Relaxed structures: Fdd2 Y3Ge5(011) on F-43m GaAs(100)

1 cell of Y3Ge5(011) on 4 of GaAs(100), with [100] along [001]; the film is strained by +2.4% and −1.7% in the plane and −0.1% along its normal. The learned potential PET-MAD placed the film on the substrate, for up to three pairs of terminations. DFT then relaxed up to 6 Å on each side of the interface, with the rest of the substrate held and the rest of the film rigid, and the same atoms of each slab alone.

The interface (32 As, 32 Ga, 30 Ge and 18 Y atoms), relaxed in r2SCAN+rVV10:
112
Lattice="3.9949 3.9949 0 -7.9899 7.9899 0 0 0 51.2" pbc="T T F"
Ga 0.001 -0.001 6.872
Ga -3.994 3.994 6.872
As -0.006 2.286 6.967
As -0.003 5.702 6.967
As -4.001 6.281 6.967
As -3.998 9.697 6.967
Ga 1.994 1.995 8.475
Ga -2.001 5.99 8.475
Ga 1.993 5.991 8.474
Ga -2.002 9.986 8.474
As -2 3.992 9.922
As 1.999 3.991 9.921
As -5.995 7.987 9.922
As -1.996 7.986 9.921
Ga 0 0 11.33
Ga -3.995 3.995 11.33
Ga 0 3.995 11.33
Ga -3.995 7.99 11.33
As 0 1.997 12.742
As -3.995 5.992 12.742
As 0 5.992 12.742
As -3.995 9.987 12.742
Ga -1.998 1.998 14.155
Ga 1.997 1.998 14.155
Ga -5.992 5.992 14.155
Ga -1.998 5.992 14.155
As -1.998 3.995 15.567
As 1.997 3.995 15.567
As -5.992 7.99 15.567
As -1.998 7.99 15.567
Ga 0 0 16.979
Ga -3.995 3.995 16.979
Ga 0 3.995 16.979
Ga -3.995 7.99 16.979
As 0 1.997 18.392
As -3.995 5.992 18.392
As 0 5.992 18.392
As -3.995 9.987 18.392
Ga -1.998 1.998 19.804
Ga 1.998 1.997 19.804
Ga -5.992 5.992 19.804
Ga -1.998 5.992 19.804
As -1.998 3.995 21.217
As 1.997 3.995 21.217
As -5.992 7.99 21.217
As -1.998 7.99 21.217
Ga -4.005 4.026 22.626
Ga 0.018 4.001 22.618
Ga -3.986 7.981 22.63
Ga -4.012 11.955 22.638
As 0.006 1.993 24.007
As 0.009 6.016 24.005
As -4.003 6.005 24.065
As -4.009 9.952 24.063
Ga -1.987 2.116 25.4
Ga -1.962 5.965 25.431
Ga -6.01 6.037 25.495
Ga -6.032 9.861 25.474
As 2.14 4.016 26.622
As -1.856 7.978 26.814
As -2.057 4.043 26.962
As -6.283 7.928 27.092
Ga -3.998 7.818 27.934
Ga 0.171 3.984 28.006
Y 3.102 3.414 29.132
Y -4.077 4.207 29.093
Ge 0.44 1.973 29.768
Ge 1.819 6.08 29.799
Ge -2.616 6.641 29.835
Ge -2.861 9.32 29.764
Y -5.499 7.785 30.805
Y -0.599 4.701 30.958
Ge -3.055 3.185 31.844
Ge -4.002 10.227 31.821
Ge 1.454 2.683 31.954
Ge -3.556 5.734 31.989
Y -0.929 1.093 32.602
Y -1.908 8.084 32.606
Ge 0.277 5.426 33.629
Ge -6.193 6.899 33.581
Y -2.357 4.426 34.472
Y -5.25 9.535 34.478
Ge -3.523 7.153 34.923
Ge -0.005 2.667 34.952
Ge -0.865 6.992 35.257
Ge -7.824 8.03 35.26
Y 1.398 4.908 36.257
Y -5.727 5.758 36.258
Ge -1.105 3.319 37.146
Ge -4.13 8.262 37.137
Ge -3.613 3.774 37.323
Ge -4.597 10.782 37.332
Y 1.006 1.19 37.961
Y -2.01 6.157 37.961
Ge -4.81 6.507 38.946
Ge 0.673 3.993 38.954
Y -2.301 2.651 39.806
Y -3.468 9.47 39.802
Ge 3.411 4.256 40.26
Ge -1.081 7.75 40.265
Ge -0.879 5.155 40.601
Ge -5.972 8.049 40.596
Y 1.254 2.863 41.639
Y -3.683 5.918 41.635
Ge -1.153 1.447 42.497
Ge -2.263 8.321 42.507
Ge -1.503 3.952 42.7
Ge -4.769 8.673 42.692
Y 0.018 6.459 43.241
Y -3.287 11.15 43.231
Ge 1.922 4.281 44.352
Ge -5.102 5.259 44.353

The strained slab of Fdd2 Y3Ge5(011) alone (30 Ge and 18 Y atoms), relaxed in r2SCAN+rVV10:
48
Lattice="3.9949 3.9949 0 -7.9899 7.9899 0 0 0 28" pbc="T T F"
Y 2.837 3.426 6.51
Y -4.24 4.34 6.511
Ge 0.429 1.903 6.832
Ge -2.119 2.264 6.752
Ge -2.717 6.748 6.832
Ge -3.076 9.296 6.758
Y -0.564 4.734 7.962
Y -5.546 7.74 7.966
Ge -2.987 3.205 8.944
Ge -4.02 10.165 8.947
Ge 1.44 2.703 9.083
Ge -3.513 5.736 9.085
Y -0.901 1.089 9.715
Y -1.901 8.079 9.717
Ge 0.278 5.417 10.708
Ge -6.229 6.903 10.714
Y -2.341 4.419 11.588
Y -5.234 9.528 11.594
Ge -3.507 7.146 12.039
Ge 0.011 2.66 12.068
Ge -0.849 6.985 12.373
Ge -7.808 8.024 12.376
Y 1.414 4.902 13.373
Y -5.711 5.752 13.374
Ge -1.089 3.312 14.262
Ge -4.114 8.256 14.253
Ge -3.597 3.768 14.439
Ge -4.581 10.776 14.448
Y 1.022 1.183 15.077
Y -1.994 6.15 15.077
Ge 0.689 3.986 16.07
Ge -4.794 6.501 16.062
Y -2.284 2.645 16.922
Y -3.452 9.463 16.918
Ge 3.427 4.249 17.376
Ge -1.065 7.744 17.381
Ge -0.863 5.149 17.717
Ge -5.956 8.042 17.712
Y 1.27 2.857 18.755
Y -3.667 5.911 18.751
Ge -1.137 1.441 19.613
Ge -2.247 8.315 19.623
Ge -1.487 3.946 19.816
Ge -4.753 8.667 19.808
Y -3.271 11.144 20.347
Y 0.034 6.452 20.357
Ge 1.938 4.274 21.468
Ge -5.086 5.253 21.47

The interface (32 As, 32 Ga, 30 Ge and 18 Y atoms), relaxed in r2SCAN+rVV10:
112
Lattice="3.9949 3.9949 0 -7.9899 7.9899 0 0 0 50.4" pbc="T T F"
Ga 0.001 -0.001 6.931
Ga -3.994 3.994 6.931
As -0.006 2.286 7.026
As -0.003 5.702 7.026
As -4.001 6.281 7.026
As -3.998 9.697 7.026
Ga 1.994 1.995 8.534
Ga -2.001 5.99 8.534
Ga 1.993 5.991 8.533
Ga -2.002 9.986 8.533
As -2 3.992 9.981
As 1.999 3.991 9.98
As -5.995 7.987 9.981
As -1.996 7.986 9.98
Ga 0 0 11.389
Ga -3.995 3.995 11.389
Ga 0 3.995 11.389
Ga -3.995 7.99 11.389
As 0 1.997 12.801
As -3.995 5.992 12.801
As 0 5.992 12.801
As -3.995 9.987 12.801
Ga -1.998 1.998 14.213
Ga 1.997 1.998 14.213
Ga -5.992 5.992 14.213
Ga -1.998 5.992 14.213
As -1.998 3.995 15.626
As 1.997 3.995 15.626
As -5.992 7.99 15.626
As -1.998 7.99 15.626
Ga 0 0 17.038
Ga -3.995 3.995 17.038
Ga 0 3.995 17.038
Ga -3.995 7.99 17.038
As 0 1.997 18.451
As -3.995 5.992 18.451
As 0 5.992 18.451
As -3.995 9.987 18.451
Ga -1.998 1.998 19.863
Ga 1.998 1.997 19.863
Ga -5.992 5.992 19.863
Ga -1.998 5.992 19.863
As -1.998 3.995 21.275
As 1.997 3.995 21.275
As -5.992 7.99 21.275
As -1.998 7.99 21.275
Ga -3.991 4.008 22.706
Ga -0.002 4.052 22.665
Ga -3.998 7.983 22.701
Ga -3.997 11.937 22.67
As -0.035 2.009 23.97
As -3.962 5.996 24.142
As -0.006 6.012 24.136
As -3.982 9.968 24.129
Ga 1.891 1.991 25.393
Ga -1.93 2.082 25.463
Ga -1.973 6.06 25.62
Ga -1.961 9.878 25.561
As 1.937 4.004 26.809
As -6.123 7.988 26.832
As -2.068 3.997 27.019
As -1.839 8 27.141
Ga -4.042 8.392 28.089
Ge -4.227 10.964 28.158
Ga -0.205 2.682 28.285
Ge 0.104 5.106 28.309
Y -3.745 3.82 29.381
Y -6.61 8.795 29.773
Ge -4.534 6.646 30.135
Ge -1.604 1.779 30.286
Ge -2.052 6.254 30.323
Ge 2.82 3.287 30.48
Y -0.069 4.198 31.288
Y -3.034 9.227 31.314
Ge -5.44 7.726 32.298
Ge -2.596 2.702 32.354
Ge -1.098 7.234 32.446
Ge 1.871 2.232 32.617
Y -0.412 0.564 33.114
Y -3.398 5.558 33.109
Ge -0.757 3.405 34.095
Ge -2.245 9.915 34.088
Y 0.233 6.029 34.981
Y -4.864 8.91 34.974
Ge 1.96 3.647 35.426
Ge -2.511 7.151 35.455
Ge -2.341 4.525 35.763
Ge -7.366 7.481 35.76
Y -0.244 2.253 36.761
Y -5.103 5.398 36.76
Ge 1.353 4.757 37.639
Ge -3.611 7.803 37.649
Ge -3.109 3.282 37.835
Ge -6.12 8.259 37.825
Y -1.501 5.674 38.464
Y -4.517 10.641 38.464
Ge 0.692 2.922 39.463
Ge -1.761 8.456 39.47
Y -1.946 1.999 40.303
Y -4.843 7.101 40.305
Ge -3.061 4.801 40.89
Ge -7.645 8.201 40.905
Ge -0.411 4.613 41.06
Ge -3.46 9.556 41.066
Y 1.796 2.484 42.159
Y -1.329 7.344 42.158
Ge -0.63 0.913 43.203
Ge -3.756 5.782 43.19
Ge 0.791 5.204 43.262
Ge -4.05 8.353 43.272
Y -1.686 3.716 43.495
Y -6.554 6.837 43.503

The strained slab of Fdd2 Y3Ge5(011) alone (30 Ge and 18 Y atoms), relaxed in r2SCAN+rVV10:
48
Lattice="3.9949 3.9949 0 -7.9899 7.9899 0 0 0 28" pbc="T T F"
Ge -1.115 5.245 6.55
Ge -4.105 10.254 6.549
Y -3.544 3.724 7.571
Y -6.577 8.685 7.571
Ge -1.377 1.829 8.208
Ge -4.679 6.516 8.198
Ge 2.656 3.348 8.272
Ge -2.202 6.477 8.268
Y -0.043 4.281 9.296
Y -3.135 9.177 9.292
Ge -5.574 7.671 10.247
Ge -2.532 2.728 10.253
Ge 1.971 2.195 10.433
Ge -1.051 7.165 10.428
Y -0.404 0.582 11.079
Y -3.431 5.545 11.076
Ge -2.247 9.906 12.048
Ge -0.759 3.397 12.056
Y 0.231 6.021 12.941
Y -4.866 8.902 12.935
Ge 1.958 3.639 13.386
Ge -2.514 7.142 13.415
Ge -2.343 4.516 13.723
Ge -7.369 7.473 13.72
Y -0.246 2.244 14.721
Y -5.106 5.389 14.72
Ge 1.351 4.748 15.6
Ge -3.614 7.795 15.609
Ge -3.111 3.273 15.795
Ge -6.122 8.25 15.786
Y -1.504 5.666 16.425
Y -4.519 10.633 16.425
Ge 0.69 2.914 17.424
Ge -1.763 8.447 17.431
Y -1.949 1.991 18.264
Y -4.846 7.093 18.266
Ge -3.063 4.793 18.85
Ge -7.647 8.192 18.866
Ge -0.413 4.604 19.02
Ge -3.462 9.547 19.026
Y 1.794 2.476 20.12
Y -1.331 7.336 20.119
Ge -0.633 0.905 21.164
Ge 0.789 5.196 21.223
Ge -3.759 5.774 21.15
Ge -4.052 8.344 21.232
Y -1.688 3.707 21.456
Y -6.557 6.828 21.464

The interface (32 As, 32 Ga, 30 Ge and 18 Y atoms), relaxed in r2SCAN+rVV10:
112
Lattice="3.9949 3.9949 0 -7.9899 7.9899 0 0 0 51.84" pbc="T T F"
As 0.002 5.972 6.746
As -3.993 9.967 6.746
Ga -1.498 5.989 8.531
Ga 1.494 5.989 8.538
Ga -5.493 9.984 8.531
Ga -2.501 9.984 8.538
As -1.999 3.994 9.857
As 1.998 3.991 9.859
As -5.993 7.989 9.857
As -1.997 7.986 9.859
Ga 0 0.022 11.291
Ga -3.995 4.017 11.291
Ga -0.001 3.974 11.29
Ga -3.996 7.969 11.29
As 0 1.997 12.706
As -3.995 5.992 12.706
As 0 5.992 12.706
As -3.995 9.987 12.706
Ga -1.998 1.998 14.118
Ga 1.997 1.998 14.118
Ga -5.992 5.992 14.118
Ga -1.998 5.992 14.118
As -1.998 3.995 15.53
As 1.997 3.995 15.53
As -5.992 7.99 15.53
As -1.998 7.99 15.53
Ga 0 0 16.943
Ga -3.995 3.995 16.943
Ga 0 3.995 16.943
Ga -3.995 7.99 16.943
As 0 1.997 18.355
As -3.995 5.992 18.355
As 0 5.992 18.355
As -3.995 9.987 18.355
Ga -1.998 1.998 19.768
Ga 1.998 1.997 19.768
Ga -5.992 5.992 19.768
Ga -1.998 5.992 19.768
As -1.998 3.995 21.18
As 1.997 3.995 21.18
As -5.992 7.99 21.18
As -1.998 7.99 21.18
Ga 0 0 22.593
Ga -3.995 3.995 22.593
Ga 0 3.995 22.593
Ga -3.995 7.99 22.593
As 0.02 2.019 23.988
As -3.987 5.981 23.996
As -0.015 6.005 24.01
As -4.01 9.983 24.008
Ga -1.978 2.069 25.374
Ga -2.015 5.993 25.449
Ga -1.992 9.943 25.394
Ga 1.986 2.045 25.452
As -6.014 7.957 26.744
As 2.054 4.131 26.816
As -1.923 3.999 26.888
As -1.997 7.969 26.871
Ga -4.06 8.072 28.227
Ga 0.121 4.189 28.31
Ga 0.052 7.916 28.281
Ga -7.929 8.012 28.285
As -4.461 5.985 29.415
As 0.76 2.078 29.577
Ge -4.745 10.017 29.617
Ge -0.176 6.06 30.034
Y -1.337 3.485 31.166
Y -2.446 10.405 31.346
Ge -3.584 5.486 31.757
Ge -0.395 0.557 31.911
Ge 1.167 4.939 31.873
Ge -3.834 7.963 32.005
Y -5.991 9.986 32.675
Y -1.02 7.009 32.831
Ge -2.409 4.507 33.874
Ge 0.076 3.997 33.986
Ge -3.543 11.441 33.977
Ge -2.962 8.921 34.168
Y -1.604 1.659 34.666
Y -4.633 6.599 34.687
Ge 1.245 1.276 35.677
Ge -0.236 7.778 35.669
Y -1.24 5.159 36.556
Y -4.121 10.256 36.562
Ge 1.487 3.993 37.007
Ge -2.999 7.512 37.036
Ge 1.326 6.652 37.341
Ge -5.626 7.682 37.344
Y 0.092 1.789 38.342
Y -4.753 4.92 38.341
Ge 2.596 3.387 39.221
Ge -2.347 6.412 39.23
Ge -1.892 3.903 39.407
Ge -6.869 6.914 39.416
Y 0.491 5.506 40.045
Y -4.476 8.522 40.045
Ge 0.761 2.725 41.044
Ge -1.695 8.262 41.051
Y 3.833 4.082 41.884
Y -3.05 5.18 41.886
Ge -1.95 2.378 42.486
Ge -5.349 6.962 42.471
Ge -0.595 6.563 42.647
Ge -5.538 9.612 42.641
Y 0.324 3.83 43.74
Y -2.806 8.694 43.74
Ge -1.247 1.403 44.784
Ge -4.368 6.267 44.771
Ge -4.946 10.814 44.843
Ge -1.798 5.973 44.853
Y -3.314 3.469 45.084
Y -6.435 8.337 45.076
